Relaxed surfaces of Mg2CdS3 (Cmc21)

Miller indices refer to the conventional cell with roughly a = 12.2 Å, b = 7.0 Å, c = 6.5 Å. A slab's termination, or an adsorbate's site, needn't be the most stable one. Unless it was free, the lattice is the bulk crystal's, which may come from another functional.

A (110) slab (4 Cd, 8 Mg and 12 S atoms), relaxed in r2SCAN+rVV10:
24
Lattice="6.5498 0 0 0 7.0197 0 0 0 24.5211" pbc="T T F"
S 4.099 1.357 7.079
S 0.723 5.768 7.113
Mg 6.358 0.88 7.567
Cd 3.057 6.24 7.658
Mg 3.341 2.393 9.12
Mg 0.062 4.655 9.143
S 0.878 2.341 9.169
S 4.157 4.685 9.312
S 4.06 1.154 11.141
S 0.889 5.763 11.194
Cd 0.066 1.153 11.282
Mg 3.339 5.84 11.306
Cd 3.341 2.36 13.239
Mg 0.064 4.693 13.215
S 4.164 4.769 13.327
S 0.785 2.359 13.38
S 0.882 5.847 15.209
Mg 0.067 1.12 15.401
S 4.152 1.172 15.352
Mg 3.337 5.878 15.378
Cd 6.332 4.292 16.863
Mg 3.083 2.632 16.954
S 0.824 2.156 17.443
S 3.998 4.765 17.408

A (100) slab (4 Cd, 8 Mg and 12 S atoms), relaxed in r2SCAN+rVV10 with the first 8 atoms held:
24
Lattice="6.5498 0 0 0 7.0228 0 0 0 24.493" pbc="T T F"
S 0.734 1.236 11.225
Cd 3.283 1.196 11.225
Cd 0.009 5.827 11.225
S 4.009 5.787 11.225
Mg 0.003 2.348 13.268
S 4.108 2.381 13.314
S 0.834 4.642 13.314
Mg 3.278 4.675 13.268
S 0.798 1.23 7.128
S 4.073 5.792 7.128
Mg 3.087 0.868 7.553
Mg 6.362 6.155 7.553
Mg 0.044 2.345 9.125
S 4.128 2.364 9.135
S 0.853 4.659 9.135
Mg 3.319 4.677 9.125
S 0.839 1.155 15.218
S 4.114 5.868 15.218
Mg 3.299 1.152 15.314
Mg 0.024 5.871 15.314
Cd 6.273 2.683 16.886
Cd 2.998 4.34 16.886
S 3.949 2.149 17.421
S 0.674 4.874 17.421

A (010) slab (6 Cd, 12 Mg and 18 S atoms), relaxed in r2SCAN+rVV10:
36
Lattice="6.5498 0 0 0 12.1568 0 0 0 22.6526" pbc="T T F"
S 0.796 2.098 7.032
S 0.796 10.059 7.032
S 0.673 6.078 7.113
Mg 3.021 2.035 7.708
Mg 3.021 10.122 7.708
Cd 2.962 6.078 7.841
Cd 0.128 0 8.207
Mg 0.076 4.042 8.254
Mg 0.076 8.115 8.254
S 4.083 0 8.399
S 4.162 3.991 8.513
S 4.162 8.165 8.513
S 0.923 3.994 10.609
S 0.923 8.163 10.609
S 0.819 0 10.731
Mg 3.365 4.03 10.85
Mg 3.365 8.127 10.85
Cd 3.367 0 10.876
Mg 0.09 2.048 11.803
Cd 0.092 6.078 11.777
Mg 0.09 10.109 11.803
S 4.094 6.078 11.922
S 4.197 2.084 12.043
S 4.197 10.073 12.043
S 0.887 2.087 14.14
S 0.887 10.07 14.14
S 0.808 6.078 14.254
Mg 3.351 2.036 14.399
Cd 3.403 6.078 14.446
Mg 3.351 10.121 14.399
Cd 6.237 0 14.812
Mg 6.296 4.043 14.944
Mg 6.296 8.114 14.944
S 3.948 0 15.54
S 4.071 3.98 15.621
S 4.071 8.176 15.621

A (310) slab (6 Cd, 12 Mg and 18 S atoms), relaxed in r2SCAN+rVV10:
36
Lattice="6.5498 0 0 0 12.1621 0 0 0 22.6395" pbc="T T F"
S 4.07 0.063 7.03
S 3.956 8.049 7.007
S 4.073 4.06 7.133
Mg 6.298 0.024 7.699
Mg 6.316 4.043 7.731
Cd 6.228 8.084 7.798
Mg 3.363 2.037 8.218
Mg 3.357 6.061 8.246
Cd 3.38 10.154 8.235
S 0.885 2.023 8.39
S 0.893 6.019 8.504
S 0.804 10.191 8.507
S 4.097 1.971 10.609
S 4.199 6.149 10.602
S 4.186 10.136 10.725
Mg 0.092 6.095 10.839
Cd 0.093 2.003 10.854
Mg 0.083 10.137 10.863
Cd 3.368 4.079 11.785
Mg 3.358 8.108 11.776
Mg 3.367 12.149 11.801
S 0.911 8.109 11.915
S 0.822 4.112 12.031
S 0.924 12.096 12.037
S 4.167 0.064 14.136
S 4.079 8.053 14.132
S 4.16 4.06 14.249
Mg 0.082 0.022 14.393
Mg 0.088 4.045 14.422
Cd 0.105 8.091 14.405
Cd 2.953 10.16 14.842
Mg 3.041 2.04 14.908
Mg 3.023 6.059 14.941
S 0.798 2.023 15.507
S 0.795 6.019 15.61
S 0.681 10.196 15.632

A (100) slab (8 Cd, 16 Mg and 24 S atoms), relaxed in r2SCAN+rVV10:
48
Lattice="6.5498 0 0 0 14.0456 0 0 0 26.5368" pbc="T T F"
S 3.97 9.166 7.083
S 0.695 11.902 7.083
Cd 6.266 9.744 7.65
Cd 2.991 11.324 7.65
S 0.82 1.253 9.144
S 4.095 5.769 9.144
Mg 3.365 8.053 9.154
Mg 0.09 13.016 9.154
S 0.883 8.185 9.277
S 4.158 12.883 9.277
Mg 3.09 0.966 9.589
Mg 6.365 6.057 9.589
S 4.173 9.359 11.139
S 0.898 11.709 11.139
Mg 0.071 2.307 11.155
S 4.162 2.389 11.185
S 0.887 4.634 11.185
Mg 3.346 4.715 11.155
Mg 0.08 9.411 11.257
Mg 3.355 11.657 11.257
Cd 3.331 1.217 13.268
S 0.784 1.265 13.268
Cd 0.056 5.806 13.268
S 4.059 5.758 13.268
Cd 3.38 8.199 13.268
S 0.812 8.252 13.268
S 4.087 12.817 13.268
Cd 0.105 12.869 13.268
Mg 0.08 9.411 15.279
Mg 3.355 11.657 15.279
Mg 0.071 2.307 15.382
S 4.162 2.389 15.352
S 0.887 4.634 15.352
Mg 3.346 4.715 15.382
S 4.173 9.359 15.397
S 0.898 11.709 15.397
Mg 3.09 0.966 16.948
Mg 6.365 6.057 16.948
S 0.883 8.185 17.259
S 4.158 12.883 17.259
S 0.82 1.253 17.393
S 4.095 5.769 17.393
Mg 3.365 8.053 17.383
Mg 0.09 13.016 17.383
Cd 6.266 9.744 18.887
Cd 2.991 11.324 18.887
S 3.97 9.166 19.454
S 0.695 11.902 19.454
